Relaxed structures from a DFT study of the coincidence interface of tetragonal MoSi2(110) with O-terminated α-quartz SiO2(0001)

They can include metastable forms and reference structures, such as a clean host or a free molecule. Learned potentials proposed many of the starting structures, and made any amorphous part.

A slab (Mo38O84Si111), relaxed in r2SCAN with the first 21 atoms held:
233
Lattice="13.5521 0 0 6.7438 11.755 0 0 0 30.8272" pbc="T T F"
Si 2.061 1.657 23.661
Si 6.896 3.337 23.661
Si 11.732 5.016 23.661
Si 16.567 6.695 23.661
Si 7.851 8.374 23.661
Si 12.686 10.054 23.661
Si 17.521 11.733 23.661
O 2.021 0.115 24.3
O 6.856 1.794 24.3
O 11.692 3.473 24.3
O 2.975 5.153 24.3
O 7.811 6.832 24.3
O 12.646 8.511 24.3
O 17.481 10.191 24.3
O 10.458 1.1 24.827
O 1.741 2.78 24.827
O 6.577 4.459 24.827
O 11.412 6.138 24.827
O 16.248 7.817 24.827
O 7.531 9.497 24.827
O 12.366 11.176 24.827
Si 3.614 0.169 5.948
Si 3.672 2.815 5.935
Si 5.864 4.089 5.926
Si 5.925 6.74 5.935
Si 10.441 6.733 5.941
Si 14.955 6.738 5.943
Si 8.116 8.008 5.945
Si 12.64 8.003 5.947
Si 12.696 10.656 5.943
Si 8.148 0.171 5.972
Si 12.653 0.17 5.991
Mo 1.375 1.49 6.026
Mo 5.913 1.491 6.015
Si 8.201 2.811 5.962
Si 12.701 2.811 5.978
Si 10.39 4.08 5.966
Si 14.895 4.082 5.963
Mo 3.628 5.417 6.009
Mo 8.158 5.408 6.01
Mo 12.671 5.402 6.023
Si 17.157 8.011 5.958
Mo 5.88 9.338 6.034
Mo 10.403 9.33 6.014
Mo 14.926 9.332 6.022
Si 8.165 10.65 5.954
Si 17.21 10.658 5.974
Mo 10.429 1.484 6.052
Si 4.795 0.849 8.165
Si 13.821 0.847 8.209
Si 9.315 0.852 8.231
Si 2.493 2.137 8.174
Si 7.022 2.138 8.176
Si 11.536 2.138 8.216
Mo 4.77 3.449 8.193
Mo 9.291 3.45 8.221
Mo 13.802 3.447 8.229
Si 7.043 4.762 8.164
Si 11.561 4.756 8.199
Si 16.073 4.766 8.173
Si 9.266 6.044 8.168
Si 4.753 6.056 8.155
Si 13.788 6.051 8.177
Mo 7.021 7.371 8.199
Mo 11.539 7.36 8.198
Mo 16.05 7.379 8.216
Si 9.287 8.683 8.177
Si 13.807 8.691 8.19
Si 18.327 8.688 8.209
Si 6.992 9.97 8.193
Si 11.514 9.973 8.172
Si 16.036 9.98 8.173
Mo 9.26 11.289 8.206
Mo 13.787 11.286 8.217
Mo 18.301 11.283 8.255
Si 3.644 0.178 10.422
Mo 5.906 1.502 10.436
Mo 3.649 5.409 10.399
Mo 8.153 5.385 10.436
Si 5.887 6.713 10.442
Si 10.404 6.693 10.415
Si 12.654 8.02 10.425
Mo 10.393 9.322 10.424
Si 8.167 0.2 10.494
Si 12.654 0.183 10.53
Mo 1.38 1.497 10.461
Mo 10.404 1.514 10.481
Si 3.655 2.815 10.451
Si 8.178 2.801 10.485
Si 5.895 4.099 10.455
Si 10.424 4.074 10.54
Si 14.94 4.094 10.494
Mo 12.686 5.39 10.46
Si 14.946 6.712 10.476
Si 8.152 8.01 10.464
Si 17.16 8.044 10.471
Mo 5.886 9.315 10.493
Mo 14.877 9.338 10.469
Si 8.122 10.636 10.5
Si 12.637 10.641 10.502
Si 12.672 2.785 10.556
Si 17.166 10.653 10.552
Si 4.708 0.86 12.617
Mo 4.757 3.468 12.598
Si 16.116 4.896 12.645
Si 9.312 6.035 12.632
Mo 7.06 7.302 12.629
Mo 11.558 7.334 12.602
Mo 16.031 7.453 12.628
Mo 9.233 11.27 12.632
Si 9.373 0.813 12.739
Si 13.752 0.885 12.695
Si 2.554 2.062 12.665
Si 6.991 2.211 12.686
Si 7.065 4.732 12.711
Si 11.681 4.66 12.745
Si 4.766 6.047 12.658
Si 9.336 8.616 12.7
Mo 13.831 8.73 12.733
Si 18.233 8.706 12.676
Mo 13.693 11.387 12.712
Mo 9.334 3.461 12.784
Mo 13.971 3.461 12.783
Si 13.806 6.059 12.751
Si 11.443 9.98 12.793
Mo 18.296 11.342 12.762
Si 7.099 9.83 12.935
Si 15.854 10.095 13.666
Mo 11.5 2.127 13.817
Si 19.236 10.312 14.765
Si 8.362 10.919 14.843
Si 6.394 0.568 14.874
O 9.75 3.423 14.909
Si 15.319 3.692 14.895
Si 7.33 6.473 14.86
Si 11.826 7.353 14.973
O 15.804 10.192 15.323
O 3.285 3.208 15.385
O 5.091 1.33 15.459
O 12.151 1.875 15.62
O 8.487 5.648 15.616
O 6.844 11.378 15.68
O 6.038 6.599 15.829
O 13.109 6.867 15.812
O 18.686 9.157 15.765
O 14.938 4.87 15.911
O 10.774 8.065 15.948
O 9.141 10.186 16.035
O 7.463 0.479 16.066
Si 9.244 4.296 16.207
Si 4.338 2.435 16.413
Si 13.065 0.972 16.594
Si 15.159 10.998 16.583
Si 5.501 7.864 16.719
Si 14.057 5.938 16.766
Si 10.237 9.302 16.858
O 14.4 1.718 17.093
O 5.479 3.367 17.067
O 8.133 3.533 17.117
O 10.495 4.867 17.069
O 11.52 10.201 17.216
O 16.354 11.698 17.369
O 3.437 1.665 17.486
O 15.131 6.901 17.45
O 4.212 7.31 17.481
O 6.789 8.387 17.503
O 14.18 10.055 17.454
O 12.207 0.244 17.713
O 13.078 5.081 17.686
Si 6.803 3.41 18.079
O 9.42 8.667 18.063
Si 2.018 1.665 18.284
Si 11.574 4.968 18.308
Si 12.769 10.057 18.291
Si 16.471 6.862 18.383
Si 17.532 11.713 18.478
Si 7.931 8.406 18.657
O 6.856 2.033 18.911
O 1.9 0.262 19.033
O 6.683 4.695 19.044
O 16.614 5.364 18.964
O 12.605 8.625 18.99
O 11.531 3.569 19.077
O 17.609 10.254 19.125
O 1.887 2.996 19.155
O 11.343 6.292 19.197
O 12.67 11.345 19.23
O 7.978 6.958 19.3
O 10.512 1.162 19.481
O 16.279 7.976 19.5
O 7.536 9.644 19.575
Si 6.329 0.952 20.034
Si 15.995 4.272 20.033
Si 7.158 5.832 20.131
Si 11.975 7.546 20.058
Si 11.024 2.519 20.213
Si 16.884 9.287 20.232
Si 8.139 10.998 20.223
O 5.022 1.549 20.759
O 14.735 4.916 20.789
O 5.862 6.545 20.779
O 10.766 8.271 20.83
O 15.617 10.061 20.833
O 9.756 3.157 20.937
O 6.891 11.702 20.92
O 7.516 0.572 21.043
O 3.636 3.771 20.974
O 13.201 7.044 20.965
O 12.281 2.175 21.138
O 9.421 10.589 21.091
O 8.225 5.262 21.166
O 18.055 8.827 21.212
Si 4.474 2.663 21.839
Si 14.124 6.018 21.848
Si 5.4 7.661 21.904
Si 10.246 9.416 21.885
Si 15.065 11.183 21.889
Si 13.152 1.075 21.958
Si 9.256 4.306 21.975
O 5.782 3.397 22.443
O 9.636 0.123 22.493
O 14.453 1.821 22.515
O 10.556 5.106 22.487
O 15.396 6.782 22.484
O 6.72 8.381 22.465
O 11.549 10.131 22.479
O 3.481 1.961 22.887
O 13.152 5.291 22.898
O 9.267 8.699 22.927
O 14.092 10.437 22.919
O 12.219 0.306 22.998
O 4.464 6.918 22.966
O 8.391 3.583 23.102

A slab (Mo38O84Si111), relaxed in r2SCAN with the first 21 atoms held:
233
Lattice="13.5521 0 0 6.7438 11.755 0 0 0 30.8272" pbc="T T F"
Si 2.061 1.657 23.661
Si 6.896 3.337 23.661
Si 11.732 5.016 23.661
Si 16.567 6.695 23.661
Si 7.851 8.374 23.661
Si 12.686 10.054 23.661
Si 17.521 11.733 23.661
O 2.021 0.115 24.3
O 6.856 1.794 24.3
O 11.692 3.473 24.3
O 2.975 5.153 24.3
O 7.811 6.832 24.3
O 12.646 8.511 24.3
O 17.481 10.191 24.3
O 10.458 1.1 24.827
O 1.741 2.78 24.827
O 6.577 4.459 24.827
O 11.412 6.138 24.827
O 16.248 7.817 24.827
O 7.531 9.497 24.827
O 12.366 11.176 24.827
Si 4.098 0.612 5.908
Si 8.623 0.613 5.936
Si 13.126 0.609 5.928
Si 4.153 3.26 5.894
Si 8.681 3.257 5.935
Si 13.178 3.256 5.939
Si 6.346 4.536 5.898
Si 10.872 4.523 5.946
Si 15.373 4.529 5.931
Si 6.407 7.176 5.899
Si 10.925 7.175 5.932
Si 15.428 7.182 5.919
Si 8.595 8.447 5.902
Si 13.122 8.445 5.934
Si 17.622 8.451 5.916
Si 8.646 11.092 5.902
Si 13.173 11.102 5.915
Si 17.674 11.095 5.936
Mo 1.855 1.936 5.978
Mo 6.393 1.94 5.984
Mo 10.902 1.929 6.013
Mo 8.646 5.847 5.987
Mo 13.147 5.848 6.001
Mo 4.104 5.859 5.978
Mo 6.354 9.774 5.98
Mo 10.889 9.767 5.979
Mo 15.396 9.776 6.003
Si 5.272 1.294 8.129
Si 2.969 2.582 8.128
Si 2.995 5.209 8.14
Si 7.527 5.204 8.139
Si 5.227 6.501 8.126
Si 5.247 9.122 8.145
Si 9.774 9.125 8.133
Si 7.473 10.409 8.133
Si 11.998 10.412 8.147
Si 0.747 1.288 8.15
Si 9.793 1.295 8.191
Si 7.502 2.583 8.15
Si 12.011 2.58 8.174
Mo 5.248 3.893 8.161
Mo 9.773 3.895 8.203
Mo 14.275 3.893 8.191
Si 12.04 5.205 8.178
Si 9.753 6.491 8.151
Si 14.262 6.5 8.164
Mo 7.504 7.807 8.162
Mo 12.025 7.809 8.188
Mo 16.528 7.817 8.184
Si 14.286 9.138 8.169
Si 16.503 10.422 8.181
Mo 9.74 11.73 8.156
Mo 14.261 11.739 8.186
Mo 18.778 11.726 8.198
Si 4.109 0.615 10.376
Si 13.132 0.619 10.444
Si 8.634 0.651 10.446
Mo 1.854 1.931 10.403
Mo 6.378 1.949 10.413
Mo 10.888 1.95 10.446
Si 4.117 3.253 10.403
Si 6.372 4.541 10.415
Si 15.405 4.545 10.445
Mo 4.117 5.847 10.373
Mo 8.653 5.83 10.42
Si 6.381 7.134 10.415
Si 10.911 7.155 10.42
Si 15.417 7.194 10.45
Si 8.648 8.454 10.405
Si 17.641 8.47 10.446
Mo 6.367 9.741 10.402
Mo 10.879 9.769 10.397
Mo 15.379 9.799 10.436
Si 8.602 11.063 10.433
Si 13.137 3.228 10.504
Si 8.661 3.252 10.48
Si 10.905 4.519 10.531
Mo 13.156 5.842 10.456
Si 13.18 8.491 10.484
Si 13.127 11.084 10.464
Si 17.656 11.073 10.472
Mo 5.217 3.904 12.541
Si 5.145 1.322 12.574
Si 14.231 1.262 12.619
Si 2.991 2.518 12.614
Si 7.523 5.185 12.643
Si 16.571 5.284 12.647
Mo 7.574 7.739 12.59
Mo 12.076 7.828 12.643
Mo 16.546 7.868 12.624
Si 5.392 8.9 12.619
Mo 9.656 11.703 12.611
Mo 7.387 0.066 12.672
Si 9.834 1.375 12.715
Si 7.42 2.631 12.696
Mo 14.372 3.866 12.71
Si 5.189 6.444 12.663
Si 9.809 6.508 12.651
Si 14.316 6.593 12.653
Si 9.803 9.096 12.673
Si 7.46 10.334 12.684
Si 11.957 10.408 12.706
Si 16.357 10.627 12.71
Mo 18.731 11.71 12.663
Mo 9.766 3.933 12.837
Si 12.118 5.123 12.751
Mo 14.412 9.24 13.625
Mo 12.128 2.415 13.69
Si 17.83 9.809 14.354
Si 6.592 0.718 14.876
O 9.597 3.892 14.888
Si 15.476 3.906 14.887
Si 7.405 6.891 14.854
Si 8.867 11.353 14.887
Si 12.129 7.522 14.986
O 3.403 3.32 15.321
O 5.235 1.475 15.374
O 14.754 9.664 15.448
O 12.474 2.002 15.474
O 5.902 6.873 15.506
O 0.739 0.021 15.635
O 13.34 6.786 15.722
O 8.32 5.98 15.814
O 18.1 9.166 15.828
O 9.501 10.164 15.753
O 11.021 7.98 16.043
O 15.034 4.776 16.148
O 7.335 0.332 16.239
Si 9.092 4.583 16.263
Si 4.357 2.46 16.365
Si 13.272 0.98 16.5
Si 5.291 7.924 16.608
Si 14.918 10.755 16.687
Si 10.324 9.247 16.802
Si 14.096 5.901 16.856
O 16.391 11.294 17.043
O 8.028 3.659 17.094
O 5.401 3.374 17.163
O 10.354 5.016 17.173
O 12.185 0.123 17.31
O 3.335 1.621 17.283
O 6.598 8.503 17.345
O 11.524 10.163 17.349
O 14.251 1.873 17.407
O 4.211 7.134 17.477
O 15.099 6.891 17.596
O 12.976 5.147 17.681
O 9.262 8.624 17.802
O 14.164 10.09 17.922
Si 6.758 3.416 18.114
Si 17.553 11.619 18.172
Si 2.047 1.672 18.319
Si 11.496 4.996 18.339
Si 16.486 6.845 18.45
Si 7.791 8.425 18.465
Si 12.657 10.065 18.534
O 6.857 2 18.892
O 1.997 0.236 19.027
O 11.51 3.554 19.015
O 10.496 1.157 19.086
O 6.613 4.649 19.129
O 3.083 5.376 19.074
O 7.803 6.968 19.106
O 17.679 10.287 19.054
O 12.476 8.622 19.179
O 2.119 2.947 19.263
O 11.293 6.246 19.323
O 7.537 9.652 19.442
O 12.458 11.381 19.409
O 16.36 8.026 19.499
Si 10.991 2.41 20.043
Si 6.287 0.997 20.077
Si 2.468 4.286 20.126
Si 7.166 5.845 20.097
Si 11.913 7.479 20.194
Si 16.959 9.356 20.197
Si 8.177 10.951 20.168
O 5.012 1.693 20.763
O 14.683 4.876 20.794
O 5.915 6.537 20.842
O 15.691 10.12 20.815
O 9.762 3.048 20.861
O 6.951 11.63 20.918
O 12.236 1.983 20.962
O 8.363 5.294 21.01
O 13.182 7.014 21.049
O 10.691 8.143 20.981
O 9.43 10.493 21.049
O 7.496 0.585 21.051
O 3.611 3.908 21.168
O 18.131 8.88 21.174
Si 13.156 1.017 21.905
Si 4.456 2.732 21.9
Si 9.288 4.254 21.873
Si 14.125 5.978 21.881
Si 5.421 7.693 21.904
Si 10.242 9.389 21.931
Si 15.068 11.197 21.883
O 10.593 5.022 22.439
O 9.619 0.152 22.513
O 14.428 1.8 22.506
O 5.763 3.448 22.492
O 15.411 6.748 22.474
O 6.748 8.411 22.454
O 11.557 10.129 22.469
O 3.484 1.947 22.906
O 14.092 10.423 22.895
O 12.212 0.29 22.972
O 8.351 3.603 22.993
O 13.181 5.26 22.957
O 4.455 6.983 22.962
O 9.29 8.744 23.033

A slab (Mo39O84Si113), relaxed in r2SCAN with the first 21 atoms held:
236
Lattice="13.5521 0 0 6.7438 11.755 0 0 0 30.8272" pbc="T T F"
Si 2.061 1.657 23.661
Si 6.896 3.337 23.661
Si 11.732 5.016 23.661
Si 16.567 6.695 23.661
Si 7.851 8.374 23.661
Si 12.686 10.054 23.661
Si 17.521 11.733 23.661
O 2.021 0.115 24.3
O 6.856 1.794 24.3
O 11.692 3.473 24.3
O 2.975 5.153 24.3
O 7.811 6.832 24.3
O 12.646 8.511 24.3
O 17.481 10.191 24.3
O 10.458 1.1 24.827
O 1.741 2.78 24.827
O 6.577 4.459 24.827
O 11.412 6.138 24.827
O 16.248 7.817 24.827
O 7.531 9.497 24.827
O 12.366 11.176 24.827
Si 4.701 2.521 5.868
Si 9.209 2.523 5.937
Si 13.71 2.52 5.909
Si 2.355 3.795 5.895
Si 6.886 3.794 5.877
Si 11.401 3.784 5.935
Si 6.946 6.442 5.876
Si 11.456 6.447 5.915
Si 15.964 6.447 5.885
Si 4.605 7.716 5.887
Si 9.14 7.715 5.881
Si 13.658 7.71 5.921
Si 9.199 10.359 5.882
Si 13.716 10.368 5.935
Si 18.211 10.363 5.916
Si 6.851 11.637 5.903
Si 11.391 11.639 5.895
Mo 2.398 1.203 5.955
Mo 6.943 1.194 5.993
Mo 11.422 1.196 6.006
Mo 4.643 5.122 5.957
Mo 9.183 5.114 5.971
Mo 13.675 5.115 5.981
Mo 6.897 9.043 5.956
Mo 11.44 9.04 5.975
Mo 15.929 9.045 5.998
Si 15.908 11.631 5.954
Si 1.292 0.556 8.119
Si 5.826 0.558 8.139
Si 3.518 1.847 8.103
Mo 5.787 3.164 8.145
Si 3.534 4.476 8.109
Si 8.061 4.475 8.122
Si 5.762 5.765 8.102
Si 10.284 5.759 8.137
Si 14.787 5.755 8.133
Mo 8.04 7.082 8.138
Si 5.792 8.397 8.112
Si 10.317 8.398 8.12
Si 8.017 9.684 8.103
Mo 10.293 10.997 8.143
Si 10.322 0.558 8.215
Si 8.047 1.846 8.164
Si 12.541 1.842 8.153
Mo 10.3 3.163 8.2
Mo 14.808 3.156 8.164
Si 12.561 4.466 8.152
Mo 12.554 7.077 8.181
Mo 17.059 7.087 8.164
Si 14.823 8.395 8.153
Si 12.54 9.685 8.152
Si 17.041 9.686 8.154
Mo 14.813 10.985 8.223
Mo 19.319 10.992 8.169
Mo 2.416 1.19 10.371
Mo 6.938 1.211 10.419
Mo 11.415 1.189 10.429
Si 4.674 2.523 10.376
Si 13.67 2.481 10.441
Si 2.389 3.793 10.396
Si 6.895 3.819 10.383
Mo 9.16 5.132 10.402
Mo 13.662 5.112 10.424
Mo 4.634 5.15 10.364
Si 6.898 6.432 10.381
Si 11.421 6.413 10.441
Si 15.937 6.415 10.395
Si 4.65 7.735 10.358
Si 9.176 7.733 10.375
Si 13.671 7.729 10.428
Mo 6.919 9.035 10.382
Mo 11.429 9.039 10.419
Si 9.153 10.351 10.377
Si 18.209 10.358 10.422
Si 6.891 11.673 10.419
Si 11.427 11.665 10.395
Si 9.191 2.513 10.529
Si 11.4 3.773 10.52
Mo 15.925 9.031 10.509
Si 13.694 10.379 10.49
Si 15.925 11.669 10.556
Mo 5.749 3.213 12.514
Si 1.327 0.557 12.642
Si 5.776 0.634 12.642
Si 3.545 1.865 12.587
Mo 14.88 3.124 12.587
Si 8.01 4.498 12.588
Si 14.815 5.6 12.566
Si 5.754 5.736 12.643
Mo 8.003 7.075 12.578
Mo 17.077 7.066 12.636
Si 5.8 8.37 12.555
Si 10.278 8.429 12.636
Mo 19.394 10.927 12.617
Mo 10.315 11.027 12.555
Si 3.54 4.415 12.686
Si 12.572 4.37 12.725
Si 10.255 5.793 12.667
Mo 12.533 7.079 12.681
Si 8.068 9.654 12.675
Si 12.487 9.742 12.703
Si 17.121 9.751 12.691
Si 7.85 1.98 12.798
Mo 10.218 3.24 12.787
Si 14.638 8.499 12.758
Mo 14.802 11.052 12.777
Si 10.639 0.614 12.887
Si 12.859 1.749 13.546
Mo 9.191 1.359 14.636
Mo 14.905 6.749 14.616
Si 16.188 8.724 14.582
Mo 4.006 5.893 14.675
Si 15.633 4.081 14.764
Si 7.64 6.415 14.811
Si 10.337 11.656 14.831
Si 11.959 7.405 14.926
Si 6.003 10.28 14.881
O 14.801 11.507 15.014
O 9.809 3.208 15.124
O 12.768 1.794 15.209
O 4.262 1.228 15.513
O 6.156 6.501 15.641
O 10.783 8.242 15.633
O 5.367 8.973 15.645
O 14.395 4.796 15.699
O 8.483 5.445 15.772
O 3.259 3.658 15.91
O 16.195 9.543 16.008
O 9.675 10.689 15.951
O 6.748 11.143 16.033
O 12.951 6.876 16.136
Si 9.289 4.167 16.368
Si 15.199 10.758 16.442
Si 13.17 0.914 16.512
Si 4.184 2.473 16.593
Si 5.507 7.673 16.612
Si 10.149 9.318 16.694
Si 13.851 5.734 16.917
O 5.616 3.114 16.989
O 4.101 6.916 16.983
O 9.361 0.134 17.182
O 14.427 1.638 17.199
O 8.241 3.295 17.235
O 10.532 4.796 17.182
O 13.921 10.209 17.236
O 15.137 6.645 17.274
O 8.887 8.565 17.323
O 11.9 0.706 17.474
O 11.316 9.803 17.645
O 3.453 1.841 17.858
O 6.351 8.069 17.871
O 13.054 4.893 17.968
Si 6.838 3.299 18.103
Si 16.497 6.745 18.2
Si 10.606 0.177 18.298
Si 1.942 1.713 18.441
Si 12.741 10.004 18.379
Si 11.497 4.987 18.495
Si 7.827 8.302 18.537
O 6.713 4.703 18.898
O 17.526 10.458 18.922
O 6.862 2.014 19.046
O 16.621 5.362 18.989
O 16.461 8.082 19.043
O 11.378 6.463 19.111
O 1.851 0.335 19.219
O 15.246 3.076 19.241
O 8.156 6.911 19.243
O 12.962 8.631 19.174
O 12.626 11.344 19.22
O 10.269 1.298 19.371
O 11.29 3.741 19.431
O 7.725 9.607 19.418
Si 7.3 5.757 20.043
Si 16.991 9.316 20
Si 6.339 0.878 20.105
Si 15.988 4.262 20.083
Si 12.063 7.598 20.099
Si 10.969 2.422 20.323
Si 8.161 10.923 20.261
O 6.058 6.465 20.789
O 10.817 8.35 20.764
O 15.722 9.914 20.78
O 5.059 1.448 20.877
O 12.361 1.9 20.905
O 3.682 3.693 20.902
O 8.41 5.018 20.916
O 14.802 4.956 20.883
O 18.209 8.735 20.857
O 7.575 0.411 21
O 6.868 11.415 21.042
O 13.147 6.957 21.063
O 9.446 10.57 21.122
O 9.856 2.855 21.36
Si 5.453 7.637 21.804
Si 13.194 0.938 21.932
Si 4.499 2.636 21.861
Si 14.132 6.006 21.944
Si 10.265 9.406 21.902
Si 15.125 11.03 21.855
Si 9.327 4.238 22.02
O 9.677 0.014 22.444
O 14.487 1.737 22.444
O 5.804 3.406 22.421
O 10.598 5.131 22.444
O 15.359 6.844 22.534
O 6.707 8.399 22.453
O 11.555 10.14 22.486
O 4.398 6.974 22.81
O 3.486 1.999 22.918
O 9.277 8.646 22.9
O 14.113 10.329 22.876
O 12.219 0.348 23.034
O 13.195 5.229 22.973
O 8.369 3.748 23.179

A slab (Mo39O84Si113), relaxed in r2SCAN with the first 21 atoms held:
236
Lattice="13.5521 0 0 6.7438 11.755 0 0 0 30.8272" pbc="T T F"
Si 2.061 1.657 23.661
Si 6.896 3.337 23.661
Si 11.732 5.016 23.661
Si 16.567 6.695 23.661
Si 7.851 8.374 23.661
Si 12.686 10.054 23.661
Si 17.521 11.733 23.661
O 2.021 0.115 24.3
O 6.856 1.794 24.3
O 11.692 3.473 24.3
O 2.975 5.153 24.3
O 7.811 6.832 24.3
O 12.646 8.511 24.3
O 17.481 10.191 24.3
O 10.458 1.1 24.827
O 1.741 2.78 24.827
O 6.577 4.459 24.827
O 11.412 6.138 24.827
O 16.248 7.817 24.827
O 7.531 9.497 24.827
O 12.366 11.176 24.827
Mo 7.23 1.224 5.749
Si 4.996 2.548 5.675
Si 14.028 2.543 5.699
Si 9.519 2.55 5.707
Si 2.667 3.816 5.693
Si 7.194 3.823 5.676
Si 11.714 3.821 5.72
Si 7.248 6.461 5.705
Si 11.756 6.452 5.697
Si 16.275 6.458 5.683
Si 4.919 7.733 5.687
Si 9.439 7.731 5.715
Si 13.949 7.723 5.69
Mo 16.236 9.051 5.75
Si 9.49 10.378 5.692
Si 14.003 10.38 5.673
Si 18.529 10.382 5.683
Si 11.682 11.642 5.683
Si 7.17 11.65 5.695
Si 16.201 11.65 5.675
Mo 2.706 1.223 5.761
Mo 11.746 1.229 5.763
Mo 4.958 5.144 5.759
Mo 9.48 5.14 5.772
Mo 13.987 5.13 5.777
Mo 11.722 9.045 5.77
Mo 7.209 9.051 5.762
Si 1.6 0.572 7.92
Si 6.116 0.573 7.906
Si 10.636 0.578 7.916
Si 3.823 1.861 7.914
Si 8.343 1.87 7.906
Si 12.855 1.863 7.93
Mo 6.096 3.184 7.94
Si 3.844 4.497 7.913
Si 8.368 4.501 7.931
Si 6.073 5.788 7.917
Si 10.584 5.778 7.946
Si 15.107 5.776 7.933
Si 6.093 8.411 7.924
Si 10.604 8.407 7.935
Si 15.125 8.413 7.909
Si 8.318 9.697 7.93
Si 12.829 9.697 7.936
Si 17.348 9.701 7.897
Mo 10.581 11.017 7.943
Mo 15.106 11.015 7.936
Mo 19.623 11.016 7.945
Mo 10.615 3.185 7.975
Mo 15.126 3.177 7.962
Si 12.884 4.488 7.958
Mo 8.345 7.096 7.972
Mo 12.856 7.074 7.957
Mo 17.369 7.103 7.951
Si 13.949 7.729 10.144
Mo 11.729 9.069 10.14
Mo 2.715 1.203 10.194
Mo 7.242 1.232 10.154
Mo 11.739 1.209 10.205
Si 4.981 2.544 10.177
Si 9.486 2.525 10.215
Si 14.011 2.505 10.215
Si 2.721 3.818 10.21
Si 7.218 3.844 10.195
Mo 14.008 5.12 10.246
Mo 4.958 5.153 10.158
Si 16.256 6.44 10.248
Si 7.208 6.453 10.234
Si 11.711 6.475 10.219
Si 4.924 7.744 10.206
Mo 7.198 9.059 10.201
Mo 16.243 9.056 10.184
Si 9.474 10.335 10.248
Si 13.956 10.37 10.219
Si 18.491 10.361 10.195
Si 11.705 11.648 10.2
Si 7.213 11.656 10.191
Si 16.23 11.665 10.162
Si 11.74 3.836 10.279
Mo 9.476 5.147 10.254
Si 9.473 7.763 10.274
Si 14.942 8.471 12.236
Si 5.997 0.764 12.314
Mo 6.105 3.224 12.318
Si 3.839 1.902 12.427
Mo 15.215 3.09 12.43
Si 3.935 4.498 12.438
Mo 12.854 6.997 12.445
Mo 17.311 7.126 12.422
Si 6.038 8.396 12.406
Mo 15.04 11.008 12.391
Mo 19.592 10.973 12.38
Si 1.603 0.539 12.489
Si 10.625 0.559 12.455
Si 12.905 1.748 12.478
Si 8.34 1.843 12.471
Mo 10.658 3.151 12.463
Si 13.011 4.239 12.545
Si 8.341 4.412 12.482
Si 6.002 5.813 12.469
Mo 8.235 7.127 12.482
Si 8.302 9.702 12.471
Si 17.353 9.725 12.477
Mo 10.607 11.064 12.459
Si 15.287 5.584 12.571
Si 10.334 5.834 12.647
Si 12.617 9.492 12.608
Si 10.318 8.48 13.436
Mo 12.072 5.565 14.235
Mo 14.668 7.153 14.244
Mo 13.387 11.261 14.187
Si 15.874 9.254 14.345
Si 5.983 10.341 14.691
Si 11.144 2.708 14.781
Si 15.511 3.6 14.812
Si 7.83 6.403 14.764
Si 10.58 11.734 14.761
O 10.421 8.459 15.104
O 4.571 1.284 15.422
O 5.376 8.975 15.355
O 12.376 1.93 15.507
O 8.675 5.266 15.539
O 3.376 3.556 15.632
O 13.228 6.562 15.66
O 6.547 6.669 15.722
O 7.457 0.017 15.826
O 16.167 9.951 15.803
O 10.061 3.007 15.931
O 14.517 4.332 15.877
O 9.797 10.893 15.913
O 6.596 11.277 15.854
Si 10.287 9.404 16.44
Si 4.306 2.519 16.498
Si 5.65 7.805 16.492
Si 13.075 0.932 16.614
Si 9.335 4.271 16.651
Si 14.075 5.647 16.745
Si 15.214 10.91 16.75
O 5.642 3.246 17.018
O 14.439 1.624 17.114
O 15.358 6.577 17.065
O 4.346 7.087 17.113
O 11.742 9.709 17.066
O 10.515 5.147 17.321
O 9.212 8.708 17.414
O 9.466 0.171 17.477
O 8.215 3.617 17.561
O 6.56 8.546 17.562
O 3.459 1.873 17.682
O 14.305 9.99 17.711
O 12.069 0.571 17.785
O 13.122 5.199 17.92
Si 16.632 6.755 18.122
Si 6.76 3.377 18.241
Si 1.984 1.74 18.346
Si 12.793 9.922 18.321
Si 7.933 8.453 18.423
Si 10.702 0.1 18.525
Si 11.617 5.039 18.535
O 3.134 5.35 18.918
O 6.767 1.978 19.015
O 7.971 6.96 19.024
O 17.572 10.341 19.032
O 11.519 3.556 19.115
O 6.531 4.692 19.145
O 16.414 7.996 19.105
O 12.47 11.292 19.113
O 1.962 0.372 19.158
O 15.279 3.1 19.157
O 12.687 8.567 19.153
O 11.364 6.269 19.511
O 7.834 9.647 19.462
O 10.42 1.174 19.658
Si 6.234 0.809 20.035
Si 15.989 4.31 20.016
Si 7.202 5.903 20.036
Si 16.91 9.244 20.051
Si 11.975 7.594 20.245
Si 8.176 11.027 20.238
Si 11.025 2.531 20.291
O 4.988 1.433 20.837
O 14.773 5.044 20.771
O 5.965 6.622 20.757
O 10.707 8.381 20.834
O 15.637 9.89 20.788
O 7.468 0.333 20.943
O 3.619 3.705 20.917
O 6.829 11.62 20.873
O 9.787 3.211 21.013
O 8.347 5.382 21.022
O 18.074 8.774 21.033
O 12.321 2.175 21.152
O 13.161 7.144 21.212
O 9.371 10.686 21.239
Si 4.468 2.632 21.837
Si 15.086 11.032 21.841
Si 13.161 1.021 21.932
Si 14.126 6.038 21.916
Si 5.411 7.697 21.868
Si 10.217 9.486 21.941
Si 9.261 4.415 21.959
O 5.774 3.374 22.433
O 9.629 0.023 22.464
O 14.484 1.74 22.473
O 10.564 5.189 22.497
O 15.391 6.813 22.522
O 6.699 8.44 22.478
O 11.549 10.173 22.493
O 3.481 1.989 22.921
O 13.182 5.217 22.921
O 4.443 6.955 22.908
O 14.111 10.341 22.909
O 12.215 0.294 22.988
O 9.28 8.701 22.968
O 8.341 3.718 23.055
